Relaxed structures from a DFT study of these cases:
- bis(cyclopentadienyl)dimethylhafnium adsorbed on a full inhibitor layer of (dimethylamino)trimethylsilane (bound by SiMe3(NMe2) + H* → SiC3H9* + C2H7N; 2.5 per nm²) on amorphous HfO2 with 6.7 OH per nm²
- the reaction O-H* + HfCp2Me2 → O-Hf(C5H5)2Me* + CH4 (HfCp2Me2 = bis(cyclopentadienyl)dimethylhafnium) at a full inhibitor layer of (dimethylamino)trimethylsilane (bound by SiMe3(NMe2) + H* → SiC3H9* + C2H7N; 2.5 per nm²) on amorphous HfO2 with 6.7 OH per nm²
- the reaction O-H* + HfCp2Me2 → O-Hf(C5H5)Me2* + CpH (HfCp2Me2 = bis(cyclopentadienyl)dimethylhafnium) at a full inhibitor layer of (dimethylamino)trimethylsilane (bound by SiMe3(NMe2) + H* → SiC3H9* + C2H7N; 2.5 per nm²) on amorphous HfO2 with 6.7 OH per nm²
- the reaction O-[C3H9Si]* + HfCp2Me2 → O-Hf(C5H5)2Me* + [C3H9Si]Me (HfCp2Me2 = bis(cyclopentadienyl)dimethylhafnium) at a full inhibitor layer of (dimethylamino)trimethylsilane (bound by SiMe3(NMe2) + H* → SiC3H9* + C2H7N; 2.5 per nm²) on amorphous HfO2 with 6.7 OH per nm²
- bis(cyclopentadienyl)dimethylhafnium adsorbed on a full inhibitor layer of (dimethylamino)trimethylsilane (bound by SiMe3(NMe2) + H* → SiC3H9* + C2H7N; 2.5 per nm²), less one molecule per cell, on amorphous HfO2 with 6.7 OH per nm²
- the reaction O-H* + HfCp2Me2 → O-Hf(C5H5)2Me* + CH4 (HfCp2Me2 = bis(cyclopentadienyl)dimethylhafnium) at a full inhibitor layer of (dimethylamino)trimethylsilane (bound by SiMe3(NMe2) + H* → SiC3H9* + C2H7N; 2.5 per nm²), less one molecule per cell, on amorphous HfO2 with 6.7 OH per nm²
- the reaction O-H* + HfCp2Me2 → O-Hf(C5H5)Me2* + CpH (HfCp2Me2 = bis(cyclopentadienyl)dimethylhafnium) at a full inhibitor layer of (dimethylamino)trimethylsilane (bound by SiMe3(NMe2) + H* → SiC3H9* + C2H7N; 2.5 per nm²), less one molecule per cell, on amorphous HfO2 with 6.7 OH per nm²
- the reaction O-[C3H9Si]* + HfCp2Me2 → O-Hf(C5H5)2Me* + [C3H9Si]Me (HfCp2Me2 = bis(cyclopentadienyl)dimethylhafnium) at a full inhibitor layer of (dimethylamino)trimethylsilane (bound by SiMe3(NMe2) + H* → SiC3H9* + C2H7N; 2.5 per nm²), less one molecule per cell, on amorphous HfO2 with 6.7 OH per nm²

They can include metastable forms and reference structures, such as a clean host or a free molecule. Learned potentials proposed many of the starting structures, and made any amorphous part.

A slab (C18H46Hf29O63Si2), relaxed in r2SCAN+rVV10 with the first 49 atoms held:
158
Lattice="11.0452 0 0 -0.3012 10.8186 0 0 0 32.5" pbc="T T F"
H 3.936 6.808 6
O 4.147 7.473 6.655
H 0.503 1.544 7.021
H 2.618 3.776 7.005
O 1.034 0.885 7.479
O 1.971 3.436 7.627
H 6.892 8.544 7.691
O 1.544 9.102 7.869
O 9.528 8.735 8.066
Hf 3.057 7.979 8.209
H 4.377 10.627 8.22
O 2.018 6.307 8.3
O 4.565 9.685 8.312
O 6.901 8.257 8.61
Hf -0.088 9.996 8.559
O 10.165 4.413 8.75
Hf 2.333 1.742 8.914
O 4.261 1.958 8.916
Hf 1.026 4.792 8.981
H 6.879 6.044 8.958
O 9.872 0.572 9.287
O 6.962 5.309 9.578
O 7.571 2.533 9.751
Hf 8.725 8.243 9.782
O 1.72 0.124 9.932
Hf 5.617 9.168 10.042
O 1.548 3.061 10.13
Hf 8.717 4.309 10.109
O 3.958 7.954 10.117
Hf 5.618 2.347 10.356
O 9.403 6.454 10.389
O 10.53 9.066 10.431
O 5.564 0.263 10.567
Hf 8.797 1.012 10.78
O 7.66 9.826 10.836
O 0.983 5.385 10.872
O 5.046 4.194 10.951
O 6.887 7.56 10.973
O 9.74 2.813 11.216
Hf 6.206 5.764 11.69
O 1.466 8.172 11.661
Hf 0.733 10.249 11.7
Hf -0.152 6.857 11.828
Hf 0.517 3.438 11.92
O 7.726 4.499 11.956
O 4.279 2.079 12.061
O 6.846 1.814 12.203
Hf 3.387 7.977 12.179
O 5.192 9.052 12.168
O 9.959 0.173 12.265
O 4.178 6.114 12.341
O 0.989 1.485 12.351
O 2.787 10.172 12.537
Hf 5.168 0.303 12.626
O 10.295 5.042 12.596
Hf 7.383 8.703 12.744
Hf 4.04 3.982 12.8
O 9.399 8.096 12.785
O 2.086 3.919 13.157
O 6.74 6.89 13.47
O 6.697 10.464 13.493
Hf 7.49 3.132 13.605
O 5.798 4.274 13.611
O 0.446 9.912 13.73
O 0.37 6.893 13.923
Hf 10.791 1.069 13.997
O -0.07 3.164 14.224
O 3.003 8.113 14.24
O 8.865 1.731 14.276
O 4.419 0.143 14.497
Hf 10.222 5.166 14.579
Hf 10.148 8.598 14.741
Hf 2.252 10.073 14.745
O 8.28 4.706 14.81
O 7.947 8.768 14.838
H 5.797 4.85 14.954
O 1.558 1.239 15.103
O 6.56 1.879 15.069
O 3.904 2.865 15.139
Hf 1.86 3.343 15.144
O 3.21 5.225 15.06
Hf 7.912 0.135 15.154
Hf 7.403 6.687 15.367
Hf 1.921 6.807 15.39
O 9.633 10.523 15.4
O 9.445 6.848 15.648
O 0.757 5.072 15.786
O 5.881 5.29 15.878
O 0.979 8.629 15.864
Hf 4.907 1.349 16.024
O 3.162 10.634 16.671
O 6.199 10.736 16.674
Hf 4.172 4.694 16.835
O 6.542 7.698 16.879
H 6.086 9.818 16.984
O 2.376 3.552 17.22
O 2.978 6.508 17.183
H 10.348 2.937 17.419
H 5.938 7.201 17.446
H 2.652 10.627 17.485
O 4.979 2.779 17.566
H 8.553 8.812 17.765
H 10.391 0.186 18.001
H 10.577 4.592 17.999
H 2.969 6.943 18.04
H 1.44 0.827 18.082
H 0.908 9.185 18.128
C 10.733 3.542 18.249
H 7.933 5.038 18.303
H 10.362 7.067 18.283
H 5.49 2.814 18.379
O 4.954 5.37 18.549
Si 1.496 3.217 18.581
C 8.516 9.54 18.562
C 9.322 10.699 18.694
H 7.852 6.686 18.941
C 1.754 1.407 18.954
C 0.766 8.594 19.02
H 10.123 3.307 19.125
C -0.084 7.459 19.094
H 2.811 1.208 19.158
C 7.721 5.634 19.199
C 7.617 9.507 19.65
H 1.171 1.064 19.81
H 6.728 2.799 19.832
Si 5.996 5.224 19.794
H 2.037 5.313 19.805
H 6.886 8.737 19.841
C 9.215 0.559 19.868
H 8.472 5.37 19.947
C 2.103 4.243 20.007
H 3.143 4.009 20.242
H 9.65 1.461 20.268
C 1.376 8.764 20.284
C 0.007 6.936 20.404
C 6.108 3.458 20.452
C 7.867 10.637 20.459
H 5.142 2.973 20.616
Hf 9.946 9.189 20.583
H 2.054 9.557 20.563
H 10.519 6.08 20.786
H 5.272 7.352 20.848
H 1.506 4.038 20.901
C 0.904 7.742 21.138
C 5.399 6.319 21.182
H 7.675 0.054 21.39
H 6.609 3.491 21.425
H 4.421 5.971 21.528
H 8.248 7.117 21.592
H 0.692 0.554 21.828
H 6.078 6.327 22.038
C 8.767 7.966 22.043
H 1.157 7.62 22.181
C -0.295 10.582 22.151
H 8.006 8.574 22.543
H 10.217 0.26 22.659
H 9.434 7.562 22.813
H 0.245 9.996 22.903

A slab (C6H30Hf28O63Si2), relaxed in r2SCAN+rVV10 with the first 49 atoms held:
129
Lattice="11.0452 0 0 -0.3012 10.8186 0 0 0 30" pbc="T T F"
H 3.936 6.808 6
O 4.147 7.473 6.655
H 0.503 1.544 7.021
H 2.618 3.776 7.005
O 1.034 0.885 7.479
O 1.971 3.436 7.627
H 6.892 8.544 7.691
O 1.544 9.102 7.87
O 9.528 8.735 8.066
Hf 3.057 7.979 8.209
H 4.377 10.627 8.22
O 2.018 6.307 8.3
O 4.565 9.685 8.312
O 6.901 8.257 8.61
Hf -0.088 9.996 8.559
O 10.165 4.413 8.75
Hf 2.333 1.742 8.914
O 4.261 1.958 8.916
Hf 1.026 4.792 8.981
H 6.879 6.044 8.958
O 9.872 0.572 9.287
O 6.962 5.309 9.578
O 7.571 2.533 9.751
Hf 8.725 8.243 9.782
O 1.72 0.124 9.932
Hf 5.617 9.168 10.042
O 1.548 3.061 10.13
Hf 8.717 4.309 10.109
O 3.958 7.954 10.117
Hf 5.618 2.347 10.356
O 9.403 6.454 10.389
O 10.53 9.066 10.431
O 5.564 0.263 10.567
Hf 8.797 1.012 10.78
O 7.66 9.826 10.836
O 0.983 5.385 10.872
O 5.046 4.194 10.951
O 6.887 7.56 10.973
O 9.74 2.813 11.216
Hf 6.206 5.764 11.69
O 1.466 8.172 11.661
Hf 0.733 10.249 11.7
Hf -0.152 6.857 11.828
Hf 0.517 3.438 11.92
O 7.726 4.499 11.956
O 4.279 2.079 12.061
O 6.846 1.814 12.203
Hf 3.387 7.977 12.179
O 5.192 9.052 12.168
O 9.959 0.168 12.264
O 0.985 1.482 12.341
O 4.176 6.114 12.339
O 2.792 10.178 12.546
Hf 5.161 0.3 12.63
O 10.295 5.041 12.595
Hf 7.387 8.703 12.742
Hf 4.038 3.985 12.793
O 9.406 8.097 12.786
O 2.088 3.909 13.156
O 6.744 6.89 13.469
O 6.697 10.465 13.485
Hf 7.489 3.135 13.603
O 5.794 4.277 13.608
O 0.448 9.908 13.729
O 0.379 6.885 13.92
Hf 10.791 1.068 13.991
O -0.065 3.161 14.219
O 3.008 8.109 14.24
O 8.865 1.735 14.263
O 4.441 0.117 14.523
Hf 10.221 5.163 14.58
Hf 10.15 8.602 14.749
O 8.28 4.701 14.811
O 7.948 8.773 14.831
Hf 2.249 10.08 14.753
H 5.793 4.877 14.932
Hf 7.914 0.14 15.141
O 1.574 1.233 15.069
O 6.563 1.879 15.072
Hf 1.861 3.338 15.145
O 3.198 5.21 15.052
O 3.913 2.859 15.152
Hf 7.411 6.702 15.371
Hf 1.916 6.809 15.379
O 9.631 10.527 15.397
O 9.45 6.847 15.625
O 0.748 5.059 15.804
O 5.872 5.319 15.856
O 0.988 8.626 15.867
Hf 4.911 1.353 16.034
O 3.11 10.696 16.696
O 6.228 10.726 16.689
Hf 4.178 4.704 16.819
O 6.567 7.723 16.888
H 6.118 9.792 16.956
H 10.299 2.99 17.186
O 2.395 3.536 17.223
O 2.988 6.508 17.163
H 0.105 1.452 17.408
H 5.932 7.244 17.435
H 2.514 10.735 17.448
O 5.034 2.809 17.562
C 10.89 2.398 17.892
H 7.634 4.115 17.9
H 3.102 6.964 17.999
H 8.216 5.763 18.168
H 5.539 2.843 18.376
Si 1.361 3.309 18.5
O 4.964 5.458 18.514
H 0.388 5.58 18.531
H 10.232 2.164 18.735
C 7.792 4.882 18.663
C 0.893 4.943 19.26
H 2.551 1.294 19.351
H 8.555 4.516 19.356
Si 6.212 5.344 19.565
H 1.779 5.47 19.622
H 6.718 7.759 19.714
C 2.259 2.264 19.761
H 3.171 2.763 20.094
H 0.223 4.798 20.112
C 6.47 6.975 20.433
H 5.774 3.012 20.46
H 1.637 2.081 20.64
C 5.816 4.033 20.851
H 5.578 7.286 20.982
H 7.296 6.91 21.147
H 4.847 4.238 21.314
H 6.565 4.032 21.646

A slab (C6H30Hf28O63Si2), relaxed in r2SCAN+rVV10 with the first 49 atoms held:
129
Lattice="11.0452 0 0 -0.3012 10.8186 0 0 0 30" pbc="T T F"
H 3.936 6.808 6
O 4.147 7.473 6.655
H 0.503 1.544 7.021
H 2.618 3.776 7.005
O 1.034 0.885 7.479
O 1.971 3.436 7.627
H 6.892 8.544 7.691
O 1.544 9.102 7.87
O 9.528 8.735 8.066
Hf 3.057 7.979 8.209
H 4.377 10.627 8.22
O 2.018 6.307 8.3
O 4.565 9.685 8.312
O 6.901 8.257 8.61
Hf -0.088 9.996 8.559
O 10.165 4.413 8.75
Hf 2.333 1.742 8.914
O 4.261 1.958 8.916
Hf 1.026 4.792 8.981
H 6.879 6.044 8.958
O 9.872 0.572 9.287
O 6.962 5.309 9.578
O 7.571 2.533 9.751
Hf 8.725 8.243 9.782
O 1.72 0.124 9.932
Hf 5.617 9.168 10.042
O 1.548 3.061 10.13
Hf 8.717 4.309 10.109
O 3.958 7.954 10.117
Hf 5.618 2.347 10.356
O 9.403 6.454 10.389
O 10.53 9.066 10.431
O 5.564 0.263 10.567
Hf 8.797 1.012 10.78
O 7.66 9.826 10.836
O 0.983 5.385 10.872
O 5.046 4.194 10.951
O 6.887 7.56 10.973
O 9.74 2.813 11.216
Hf 6.206 5.764 11.69
O 1.466 8.172 11.661
Hf 0.733 10.249 11.7
Hf -0.152 6.857 11.828
Hf 0.517 3.438 11.92
O 7.726 4.499 11.956
O 4.279 2.079 12.061
O 6.846 1.814 12.203
Hf 3.387 7.977 12.179
O 5.192 9.052 12.168
O 9.966 0.176 12.262
O 0.995 1.491 12.349
O 4.181 6.12 12.35
Hf 5.162 0.299 12.631
O 10.289 5.043 12.597
O 2.787 10.187 12.551
Hf 7.386 8.702 12.741
Hf 4.046 3.957 12.823
O 9.407 8.104 12.789
O 2.078 3.987 13.153
O 6.75 6.894 13.472
O 6.706 10.47 13.477
Hf 7.489 3.149 13.593
O 5.809 4.308 13.621
O 0.445 9.912 13.73
O 0.377 6.885 13.918
Hf 10.789 1.071 13.994
O -0.056 3.163 14.213
O 3.001 8.109 14.238
O 8.864 1.746 14.275
O 4.47 0.059 14.531
Hf 10.229 5.162 14.581
Hf 10.147 8.612 14.749
O 8.287 4.708 14.824
O 7.943 8.776 14.836
Hf 2.249 10.084 14.755
O 3.881 2.798 14.911
O 6.545 1.891 15.038
H 5.789 4.891 14.979
Hf 7.901 0.151 15.138
O 1.563 1.232 15.079
Hf 1.874 3.343 15.118
O 3.217 5.221 15.124
Hf 7.431 6.709 15.371
Hf 1.907 6.819 15.369
O 9.621 10.533 15.397
O 9.465 6.851 15.625
O 0.757 5.051 15.81
O 5.875 5.345 15.897
O 0.988 8.635 15.866
Hf 4.869 1.412 15.967
O 3.098 10.754 16.696
O 6.215 10.803 16.696
Hf 4.178 4.828 16.901
O 6.654 7.701 16.941
H 6.086 9.889 17.005
H 10.455 2.869 17.197
O 2.501 3.495 17.184
O 2.952 6.606 17.183
H 2.773 0.032 17.419
H 0.249 1.329 17.429
O 5.086 2.915 17.467
H 6.088 7.184 17.525
C 0.001 2.28 17.908
H 5.882 3.028 17.992
H 2.992 7.147 17.974
Si 1.513 3.212 18.493
H 0.469 5.448 18.546
O 4.892 5.494 18.637
H 10.392 2.063 18.758
H 4.416 8.498 19.123
H 2.779 1.225 19.32
C 1.007 4.829 19.267
H 7.318 7.303 19.48
H 1.876 5.393 19.614
C 2.476 2.194 19.724
H 3.388 2.719 20.02
Si 5.12 6.287 20.047
H 3.079 7.746 20.021
C 4.163 7.904 20.007
H 0.356 4.66 20.13
H 7.52 5.727 20.247
C 6.936 6.652 20.269
H 1.887 2.008 20.627
H 4.397 8.518 20.881
H 7.125 7.139 21.229
H 3.453 5.005 21.386
H 5.061 4.292 21.513
C 4.517 5.238 21.47
H 4.669 5.747 22.425

A slab (C18H46Hf29O63Si2), relaxed in r2SCAN+rVV10 with the first 49 atoms held:
158
Lattice="11.0452 0 0 -0.3012 10.8186 0 0 0 32.5" pbc="T T F"
H 3.936 6.808 6
O 4.147 7.473 6.655
H 0.503 1.544 7.021
H 2.618 3.776 7.005
O 1.034 0.885 7.479
O 1.971 3.436 7.627
H 6.892 8.544 7.691
O 1.544 9.102 7.869
O 9.528 8.735 8.066
Hf 3.057 7.979 8.209
H 4.377 10.627 8.22
O 2.018 6.307 8.3
O 4.565 9.685 8.312
O 6.901 8.257 8.61
Hf -0.088 9.996 8.559
O 10.165 4.413 8.75
Hf 2.333 1.742 8.914
O 4.261 1.958 8.916
Hf 1.026 4.792 8.981
H 6.879 6.044 8.958
O 9.872 0.572 9.287
O 6.962 5.309 9.578
O 7.571 2.533 9.751
Hf 8.725 8.243 9.782
O 1.72 0.124 9.932
Hf 5.617 9.168 10.042
O 1.548 3.061 10.13
Hf 8.717 4.309 10.109
O 3.958 7.954 10.117
Hf 5.618 2.347 10.356
O 9.403 6.454 10.389
O 10.53 9.066 10.431
O 5.564 0.263 10.567
Hf 8.797 1.012 10.78
O 7.66 9.826 10.836
O 0.983 5.385 10.872
O 5.046 4.194 10.951
O 6.887 7.56 10.973
O 9.74 2.813 11.216
Hf 6.206 5.764 11.69
O 1.466 8.172 11.661
Hf 0.733 10.249 11.7
Hf -0.152 6.857 11.828
Hf 0.517 3.438 11.92
O 7.726 4.499 11.956
O 4.279 2.079 12.061
O 6.846 1.814 12.203
Hf 3.387 7.977 12.179
O 5.192 9.052 12.168
O 9.962 0.185 12.251
O 0.998 1.489 12.341
O 4.175 6.12 12.351
Hf 5.186 0.302 12.648
O 10.271 5.044 12.566
O 2.788 10.196 12.562
Hf 4.041 3.971 12.793
O 9.392 8.112 12.799
Hf 7.364 8.648 12.792
O 2.083 3.979 13.157
O 6.763 6.838 13.479
O 6.695 10.425 13.549
Hf 7.467 3.144 13.589
O 5.784 4.284 13.625
O 0.434 9.914 13.719
O 0.389 6.877 13.887
Hf 10.757 1.072 13.966
O -0.079 3.163 14.158
O 2.965 8.116 14.227
O 8.84 1.754 14.335
Hf 10.227 5.15 14.542
O 4.465 0.067 14.553
Hf 10.136 8.6 14.733
Hf 2.224 10.093 14.742
O 8.28 4.701 14.831
O 7.927 8.696 14.942
O 6.481 1.87 14.958
O 3.852 2.83 15.024
H 5.683 4.891 15.024
O 1.504 1.246 15.079
Hf 1.84 3.336 15.11
O 3.204 5.253 15.142
Hf 7.887 0.161 15.211
H 5.264 7.588 15.205
O 9.6 10.521 15.336
Hf 1.876 6.816 15.368
Hf 7.499 6.573 15.479
O 9.529 6.819 15.581
H 5.102 9.269 15.648
O 0.748 5.051 15.756
O 5.802 5.292 15.949
O 0.973 8.646 15.855
Hf 4.871 1.441 15.99
C 5.234 8.274 16.053
O 3.324 0.027 16.67
H 10.444 2.579 16.719
H 4.38 7.989 16.656
H 6.112 8.255 16.696
Hf 4.084 4.777 16.947
O 6.776 0.233 16.96
O 2.337 3.527 17.205
O 2.809 6.525 17.249
H 8.899 8.779 17.295
H 2.672 0.217 17.352
H 10.058 0.527 17.446
H 10.012 4.151 17.412
O 4.971 2.877 17.528
O 7.518 6.657 17.478
C 10.483 3.189 17.626
H 6.803 6.235 17.967
H 4.163 9.614 17.991
H 5.715 2.949 18.137
H 2.736 6.947 18.108
C 8.995 9.392 18.176
C 9.415 10.741 18.267
H 9.859 2.684 18.365
Si 1.142 3.445 18.363
H 7.81 2.648 18.769
O 4.682 5.356 18.776
H 0.606 5.811 18.762
H 1.355 1.032 18.936
C 4.651 9.733 18.942
Hf 6.969 10.689 18.888
H 5.793 7.844 19.167
C 1.593 1.98 19.429
C 1.024 5.006 19.37
H 4.351 0.969 19.509
C 7.31 2.044 19.538
C 8.69 8.937 19.474
C 9.659 0.297 19.627
H 2.661 2.001 19.643
C 5.53 8.815 19.558
C 4.89 0.066 19.743
H 6.311 2.455 19.706
H 8.352 7.94 19.703
H 1.98 5.338 19.773
H 9.914 1.261 20.032
H 0.347 4.844 20.215
H 1.07 1.977 20.388
H 7.222 4.79 20.434
Si 4.816 5.373 20.409
C 8.915 10.005 20.374
H 7.844 2.231 20.474
H 7.028 6.538 20.488
H 3.468 7.509 20.505
H 4.696 2.879 20.806
C 5.95 9.379 20.789
C 6.619 5.597 20.858
C 5.398 10.668 20.89
H 3.144 3.665 21.111
C 4.225 3.78 21.202
C 3.754 6.716 21.197
H 8.77 9.984 21.443
H 6.605 8.91 21.506
H 2.841 6.292 21.62
H 5.864 0.555 21.69
H 6.752 5.581 21.943
H 4.295 7.201 22.013
H 4.454 3.822 22.272

A slab (C17H42Hf29O63Si2), relaxed in r2SCAN+rVV10 with the first 49 atoms held:
153
Lattice="11.0452 0 0 -0.3012 10.8186 0 0 0 32.5" pbc="T T F"
H 3.936 6.808 6
O 4.147 7.473 6.655
H 0.503 1.544 7.021
H 2.618 3.776 7.005
O 1.034 0.885 7.479
O 1.971 3.436 7.627
H 6.892 8.544 7.691
O 1.544 9.102 7.869
O 9.528 8.735 8.066
Hf 3.057 7.979 8.209
H 4.377 10.627 8.22
O 2.018 6.307 8.3
O 4.565 9.685 8.312
O 6.901 8.257 8.61
Hf -0.088 9.996 8.559
O 10.165 4.413 8.75
Hf 2.333 1.742 8.914
O 4.261 1.958 8.916
Hf 1.026 4.792 8.981
H 6.879 6.044 8.958
O 9.872 0.572 9.287
O 6.962 5.309 9.578
O 7.571 2.533 9.751
Hf 8.725 8.243 9.782
O 1.72 0.124 9.932
Hf 5.617 9.168 10.042
O 1.548 3.061 10.13
Hf 8.717 4.309 10.109
O 3.958 7.954 10.117
Hf 5.618 2.347 10.356
O 9.403 6.454 10.389
O 10.53 9.066 10.431
O 5.564 0.263 10.567
Hf 8.797 1.012 10.78
O 7.66 9.826 10.836
O 0.983 5.385 10.872
O 5.046 4.194 10.951
O 6.887 7.56 10.973
O 9.74 2.813 11.216
Hf 6.206 5.764 11.69
O 1.466 8.172 11.661
Hf 0.733 10.249 11.7
Hf -0.152 6.857 11.828
Hf 0.517 3.438 11.92
O 7.726 4.499 11.956
O 4.279 2.079 12.061
O 6.846 1.814 12.203
Hf 3.387 7.977 12.179
O 5.192 9.052 12.168
O 9.951 0.176 12.26
O 0.984 1.481 12.338
O 4.168 6.112 12.336
O 10.284 5.042 12.582
O 2.791 10.192 12.563
Hf 5.177 0.304 12.652
Hf 4.039 3.987 12.784
O 9.391 8.096 12.796
Hf 7.367 8.684 12.765
O 2.089 3.913 13.152
O 6.721 6.874 13.475
O 6.703 10.449 13.513
Hf 7.473 3.125 13.601
O 5.783 4.269 13.625
O 0.441 9.901 13.72
O 0.382 6.88 13.901
Hf 10.767 1.063 13.976
O -0.077 3.16 14.187
O 3.011 8.104 14.233
O 8.848 1.738 14.337
O 4.482 0.035 14.562
Hf 10.225 5.151 14.562
Hf 10.148 8.587 14.735
Hf 2.24 10.078 14.75
O 8.276 4.696 14.822
O 7.912 8.726 14.885
O 6.486 1.848 14.961
H 5.734 4.861 14.99
O 1.53 1.228 15.071
Hf 1.85 3.327 15.129
O 3.196 5.187 15.071
Hf 7.892 0.133 15.196
O 3.873 2.815 15.171
O 9.612 10.505 15.347
Hf 7.442 6.632 15.386
Hf 1.922 6.805 15.36
O 9.477 6.823 15.613
O 0.757 5.065 15.773
O 5.83 5.298 15.91
O 0.985 8.62 15.851
Hf 4.916 1.354 16.038
O 3.051 10.753 16.68
H 10.458 2.556 16.796
O 6.763 0.164 16.933
Hf 4.124 4.69 16.871
O 3.008 6.565 17.138
O 2.326 3.541 17.225
O 6.886 7.365 17.158
H 8.915 8.714 17.296
H 2.719 0.031 17.399
H 10.017 4.142 17.443
H 10.064 0.457 17.482
O 5.026 2.826 17.537
H 6.219 6.862 17.636
C 10.493 3.19 17.688
H 4.424 9.094 17.861
H 3.016 6.977 18.005
H 5.711 2.899 18.212
C 9.012 9.31 18.188
C 9.417 10.661 18.295
H 9.874 2.7 18.441
Si 1.159 3.466 18.404
O 4.645 5.279 18.726
H 0.697 5.854 18.744
H 7.823 2.519 18.784
C 4.752 9.408 18.84
Hf 6.956 10.564 18.859
H 4.215 0.649 19.02
H 1.348 1.061 18.96
C 1.079 5.05 19.378
C 4.496 10.661 19.438
C 7.301 1.911 19.535
C 1.599 1.997 19.469
H 6.003 7.707 19.524
C 8.685 8.844 19.477
C 9.639 0.206 19.657
H 2.664 1.993 19.695
H 6.306 2.333 19.691
H 7.239 5.837 19.735
H 8.343 7.85 19.712
C 5.61 8.691 19.702
H 2.048 5.358 19.769
H 9.88 1.17 20.071
H 0.395 4.941 20.225
Si 4.893 5.257 20.341
H 1.063 1.994 20.421
C 8.891 9.907 20.388
H 7.818 2.078 20.484
H 4.623 2.758 20.584
C 6.743 5.462 20.634
H 3.536 7.377 20.582
C 5.172 10.704 20.683
H 7.203 4.499 20.864
C 5.844 9.482 20.853
C 4.324 3.652 21.131
H 3.238 3.632 21.231
C 3.89 6.579 21.237
H 5.478 0.715 21.372
H 6.967 6.144 21.459
H 8.734 9.875 21.456
H 3.017 6.133 21.718
H 6.446 9.199 21.702
H 4.483 7.059 22.019
H 4.745 3.579 22.139

A slab (C6H30Hf28O63Si2), relaxed in r2SCAN+rVV10 with the first 49 atoms held:
129
Lattice="11.0452 0 0 -0.3012 10.8186 0 0 0 30" pbc="T T F"
H 3.936 6.808 6
O 4.147 7.473 6.655
H 0.503 1.544 7.021
H 2.618 3.776 7.005
O 1.034 0.885 7.479
O 1.971 3.436 7.627
H 6.892 8.544 7.691
O 1.544 9.102 7.87
O 9.528 8.735 8.066
Hf 3.057 7.979 8.209
H 4.377 10.627 8.22
O 2.018 6.307 8.3
O 4.565 9.685 8.312
O 6.901 8.257 8.61
Hf -0.088 9.996 8.559
O 10.165 4.413 8.75
Hf 2.333 1.742 8.914
O 4.261 1.958 8.916
Hf 1.026 4.792 8.981
H 6.879 6.044 8.958
O 9.872 0.572 9.287
O 6.962 5.309 9.578
O 7.571 2.533 9.751
Hf 8.725 8.243 9.782
O 1.72 0.124 9.932
Hf 5.617 9.168 10.042
O 1.548 3.061 10.13
Hf 8.717 4.309 10.109
O 3.958 7.954 10.117
Hf 5.618 2.347 10.356
O 9.403 6.454 10.389
O 10.53 9.066 10.431
O 5.564 0.263 10.567
Hf 8.797 1.012 10.78
O 7.66 9.826 10.836
O 0.983 5.385 10.872
O 5.046 4.194 10.951
O 6.887 7.56 10.973
O 9.74 2.813 11.216
Hf 6.206 5.764 11.69
O 1.466 8.172 11.661
Hf 0.733 10.249 11.7
Hf -0.152 6.857 11.828
Hf 0.517 3.438 11.92
O 7.726 4.499 11.956
O 4.279 2.079 12.061
O 6.846 1.814 12.203
Hf 3.387 7.977 12.179
O 5.192 9.052 12.168
O 9.965 0.175 12.262
O 0.994 1.491 12.348
O 4.181 6.121 12.349
O 2.787 10.185 12.55
Hf 5.163 0.299 12.628
O 10.292 5.044 12.601
Hf 7.388 8.705 12.741
Hf 4.043 3.96 12.818
O 9.409 8.103 12.789
O 2.077 3.979 13.154
O 6.754 6.896 13.472
O 6.703 10.47 13.48
Hf 7.494 3.149 13.593
O 5.81 4.308 13.605
O 0.446 9.913 13.731
O 0.379 6.886 13.926
Hf 10.789 1.072 13.994
O -0.058 3.164 14.216
O 3 8.11 14.241
O 8.863 1.744 14.272
O 4.467 0.069 14.526
Hf 10.229 5.163 14.586
Hf 10.147 8.612 14.75
O 8.289 4.705 14.821
O 7.95 8.781 14.832
Hf 2.25 10.083 14.753
O 3.888 2.814 14.921
H 5.795 4.891 14.935
O 6.548 1.899 15.047
Hf 7.902 0.152 15.141
O 1.564 1.237 15.076
Hf 1.872 3.343 15.12
O 3.216 5.232 15.108
Hf 7.423 6.716 15.374
Hf 1.906 6.821 15.381
O 9.624 10.536 15.4
O 9.46 6.855 15.63
O 0.759 5.05 15.816
O 5.879 5.336 15.861
O 0.99 8.639 15.87
Hf 4.868 1.411 15.967
O 3.095 10.757 16.689
O 6.209 10.801 16.691
Hf 4.193 4.818 16.872
O 6.598 7.734 16.901
H 6.077 9.883 16.988
H 10.43 2.99 17.237
O 2.514 3.486 17.184
O 2.951 6.567 17.2
H 2.767 0.036 17.409
H 0.175 1.409 17.38
O 5.101 2.915 17.479
H 5.977 7.262 17.47
H 7.692 4.24 17.847
C -0.029 2.348 17.902
H 5.96 3 17.904
H 3.04 7.074 18.009
H 8.29 5.856 18.205
Si 1.528 3.198 18.495
O 5.014 5.594 18.528
H 0.593 5.478 18.649
C 7.84 4.964 18.655
H 10.38 2.117 18.762
H 2.705 1.125 19.27
H 8.585 4.546 19.339
C 1.106 4.804 19.337
Si 6.263 5.423 19.576
C 2.452 2.102 19.69
H 2.005 5.306 19.706
H 6.778 7.834 19.762
H 3.39 2.574 19.99
H 0.453 4.626 20.196
H 5.735 3.102 20.341
C 6.542 7.036 20.47
H 1.861 1.928 20.592
C 5.86 4.079 20.814
H 5.654 7.332 21.034
H 7.374 6.961 21.174
H 4.931 4.307 21.343
H 6.651 3.985 21.562
